Relaxed structures: MnFeB2

In MnFeB2, every Mn atom was replaced by Ti, Cr or Re. Each began in the structure of MnFeB2, and the atoms and the lattice relaxed within its symmetry.

MnFeB2 (Amm2), spin-polarized, relaxed in MS-B86bl (VASP):
{"group": "Amm2", "cell": {"a": 2.936, "b": 2.942, "c": 7.614}, "sites": [["B", "2a", 0, 0, 0.2901], ["B", "2b", 0.5, 0, 0.4245], ["Fe", "2b", 0.5, 0, 0.711], ["Mn", "2a", 0, 0, 0.0043]]}

TiFeB2 (Amm2), spin-polarized, relaxed in PBEsol (our DFT code):
{"group": "Amm2", "cell": {"a": 2.973, "b": 3.065, "c": 7.929}, "sites": [["B", "2a", 0, 0, 0.294], ["B", "2b", 0.5, 0, 0.413], ["Fe", "2b", 0.5, 0, 0.7166], ["Ti", "2a", 0, 0, 0.0063]]}

TiFeB2 (Amm2), spin-polarized, relaxed in MS-B86bl (VASP):
{"group": "Amm2", "cell": {"a": 2.994, "b": 3.096, "c": 8.029}, "sites": [["B", "2a", 0, 0, 0.294], ["B", "2b", 0.5, 0, 0.412], ["Fe", "2b", 0.5, 0, 0.7163], ["Ti", "2a", 0, 0, 0.0077]]}

TiFeB2 (Amm2), spin-polarized, relaxed in HSE06 (our DFT code):
{"group": "Amm2", "cell": {"a": 2.983, "b": 3.133, "c": 8.051}, "sites": [["B", "2a", 0, 0, 0.296], ["B", "2b", 0.5, 0, 0.4131], ["Fe", "2b", 0.5, 0, 0.7156], ["Ti", "2a", 0, 0, 0.0052]]}

CrFeB2 (Amm2), spin-polarized, relaxed in PBEsol (our DFT code):
{"group": "Amm2", "cell": {"a": 2.906, "b": 2.901, "c": 7.611}, "sites": [["B", "2a", 0, 0, 0.711], ["B", "2b", 0.5, 0, 0.5743], ["Cr", "2a", 0, 0, 0.9999], ["Fe", "2b", 0.5, 0, 0.2849]]}

CrFeB2 (Amm2), spin-polarized, relaxed in MS-B86bl (VASP):
{"group": "Amm2", "cell": {"a": 2.955, "b": 2.921, "c": 7.647}, "sites": [["B", "2a", 0, 0, 0.7108], ["B", "2b", 0.5, 0, 0.575], ["Cr", "2a", 0, 0, 0.9987], ["Fe", "2b", 0.5, 0, 0.2856]]}

CrFeB2 (Amm2), spin-polarized, relaxed in HSE06 (our DFT code) (doubtful):
{"group": "Amm2", "cell": {"a": 2.983, "b": 2.922, "c": 7.657}, "sites": [["B", "2a", 0, 0, 0.7095], ["B", "2b", 0.5, 0, 0.5763], ["Cr", "2a", 0, 0, 0.9983], ["Fe", "2b", 0.5, 0, 0.2859]]}

ReFeB2 (Amm2), spin-polarized, relaxed in PBEsol (our DFT code):
{"group": "Amm2", "cell": {"a": 2.984, "b": 2.987, "c": 8.0}, "sites": [["B", "2a", 0, 0, 0.2849], ["B", "2b", 0.5, 0, 0.417], ["Fe", "2b", 0.5, 0, 0.7244], ["Re", "2a", 0, 0, 0.0035]]}

ReFeB2 (Amm2), spin-polarized, relaxed in MS-B86bl (VASP):
{"group": "Amm2", "cell": {"a": 3.011, "b": 2.998, "c": 8.048}, "sites": [["B", "2a", 0, 0, 0.7133], ["B", "2b", 0.5, 0, 0.5833], ["Fe", "2b", 0.5, 0, 0.2784], ["Re", "2a", 0, 0, 0.9951]]}

ReFeB2 (Amm2), spin-polarized, relaxed in HSE06 (our DFT code) (doubtful):
{"group": "Amm2", "cell": {"a": 3.033, "b": 3.022, "c": 8.08}, "sites": [["B", "2a", 0, 0, 0.7087], ["B", "2b", 0.5, 0, 0.5828], ["Fe", "2b", 0.5, 0, 0.2844], ["Re", "2a", 0, 0, 0.9942]]}

ReFeB2 (Amm2), held on the lattice of MnFeB2, spin-polarized, relaxed in r2SCAN (our DFT code):
{"group": "Amm2", "cell": {"a": 2.929, "b": 2.962, "c": 7.657}, "sites": [["B", "2a", 0, 0, 0.2862], ["B", "2b", 0.5, 0, 0.4191], ["Fe", "2b", 0.5, 0, 0.7202], ["Re", "2a", 0, 0, 0.0044]]}

ReFeB2 (Amm2), held on the lattice of MnFeB2, spin-polarized, relaxed in PBEsol (our DFT code):
{"group": "Amm2", "cell": {"a": 2.931, "b": 2.896, "c": 7.462}, "sites": [["B", "2a", 0, 0, 0.7149], ["B", "2b", 0.5, 0, 0.5816], ["Fe", "2b", 0.5, 0, 0.2781], ["Re", "2a", 0, 0, 0.9955]]}

ReFeB2 (Amm2), held on the lattice of MnFeB2, spin-polarized, relaxed in MS-B86bl (VASP):
{"group": "Amm2", "cell": {"a": 2.936, "b": 2.942, "c": 7.613}, "sites": [["B", "2a", 0, 0, 0.2859], ["B", "2b", 0.5, 0, 0.4189], ["Fe", "2b", 0.5, 0, 0.7205], ["Re", "2a", 0, 0, 0.0046]]}

ReFeB2 (Amm2), held on the lattice of MnFeB2, spin-polarized, relaxed in HSE06 (our DFT code) (doubtful):
{"group": "Amm2", "cell": {"a": 2.943, "b": 2.983, "c": 7.772}, "sites": [["B", "2a", 0, 0, 0.2893], ["B", "2b", 0.5, 0, 0.4176], ["Fe", "2b", 0.5, 0, 0.7167], ["Re", "2a", 0, 0, 0.0064]]}
